Relaxed structures: P63/mmc Ru(0001) on Pm-3m LaCd(111)

4 cells of Ru(0001) on 1 of LaCd(111), with [1-210] along [10-1]; the film is strained by +2.3% and +2.3% in the plane and −1.0% along its normal. The learned potential PET-MAD placed the film on the substrate, for up to three pairs of terminations. DFT then relaxed up to 6 Å on each side of the interface, with the rest of the substrate held and the rest of the film rigid, and the same atoms of each slab alone.

The interface (Cd6La6Ru24), relaxed in r2SCAN+rVV10:
36
Lattice="5.5229 0 0 -2.7614 4.7829 0 0 0 38.4" pbc="T T F"
Cd 0.004 3.183 7.189
La 2.76 1.587 8.069
Cd 2.758 4.779 8.976
La -0.006 3.186 10.328
Cd 2.758 1.596 11.381
La 0 0 12.496
Cd 0 3.189 13.623
La 2.762 1.579 14.913
Cd 2.761 4.765 15.578
La -0.005 3.143 17.468
Cd 2.747 1.548 18.428
La 2.746 4.737 18.628
Ru -1.349 2.37 20.744
Ru 1.303 2.37 20.743
Ru -0.023 4.668 20.742
Ru 2.734 4.729 21.024
Ru 2.734 1.541 22.819
Ru -0.031 1.618 22.907
Ru -1.343 3.896 22.907
Ru 1.284 3.898 22.907
Ru 2.733 4.73 24.948
Ru 1.374 2.325 24.979
Ru 4.092 2.323 24.981
Ru -0.026 4.757 24.982
Ru -0.037 1.546 27.08
Ru 2.725 1.546 27.08
Ru -1.417 3.938 27.08
Ru 1.344 3.938 27.08
Ru 1.343 2.344 29.209
Ru 4.104 2.344 29.209
Ru -0.038 4.736 29.209
Ru 2.724 4.736 29.209
Ru -0.037 1.547 31.235
Ru 2.724 1.547 31.235
Ru -1.418 3.938 31.235
Ru 1.344 3.938 31.235

The strained slab of P63/mmc Ru(0001) alone (Ru24), relaxed in r2SCAN+rVV10:
24
Lattice="5.5229 0 0 -2.7614 4.7829 0 0 0 24" pbc="T T F"
Ru 1.358 2.322 6.829
Ru 4.12 2.322 6.829
Ru -0.022 4.714 6.829
Ru 2.739 4.714 6.829
Ru -0.029 1.529 8.832
Ru 2.733 1.529 8.832
Ru -1.409 3.92 8.832
Ru 1.352 3.92 8.832
Ru 1.36 2.321 10.94
Ru 4.122 2.321 10.94
Ru -0.02 4.713 10.94
Ru 2.741 4.713 10.94
Ru -0.028 1.529 13.044
Ru 2.733 1.529 13.044
Ru -1.409 3.92 13.044
Ru 1.352 3.92 13.044
Ru 1.351 2.327 15.173
Ru 4.113 2.327 15.173
Ru -0.029 4.719 15.173
Ru 2.732 4.719 15.173
Ru -0.029 1.53 17.2
Ru 2.733 1.53 17.2
Ru -1.409 3.921 17.2
Ru 1.352 3.921 17.2

The interface (Cd6La6Ru24), relaxed in r2SCAN+rVV10:
36
Lattice="5.5229 0 0 -2.7614 4.7829 0 0 0 38.4" pbc="T T F"
La 2.759 4.775 7.102
Cd -0.001 3.183 8.098
La 2.762 1.592 9.184
Cd 5.52 0 10.299
La -0.007 3.186 11.452
Cd 2.761 1.594 12.553
La 0 0 13.68
Cd 0.011 3.186 14.767
La 2.776 1.589 15.736
Cd 0.012 0.02 18.441
La 0.009 3.21 18.373
Cd 2.773 1.616 18.782
Ru 1.348 0.799 20.967
Ru 4.208 0.787 20.972
Ru 0.021 3.204 21.015
Ru 2.767 3.258 20.967
Ru 0.022 1.602 23.033
Ru 2.776 1.613 22.991
Ru -1.371 4.008 23.032
Ru 1.409 4.005 23.033
Ru 1.406 0.82 25.115
Ru 4.149 0.821 25.111
Ru 0.015 3.208 25.103
Ru 2.778 3.197 25.115
Ru 0.025 1.608 27.22
Ru 2.787 1.608 27.22
Ru -1.356 3.999 27.22
Ru 1.406 3.999 27.22
Ru 1.406 0.812 29.349
Ru 4.168 0.812 29.349
Ru 0.026 3.203 29.349
Ru 2.787 3.203 29.349
Ru 0.026 1.608 31.375
Ru 2.787 1.608 31.375
Ru -1.355 4 31.375
Ru 1.407 4 31.375
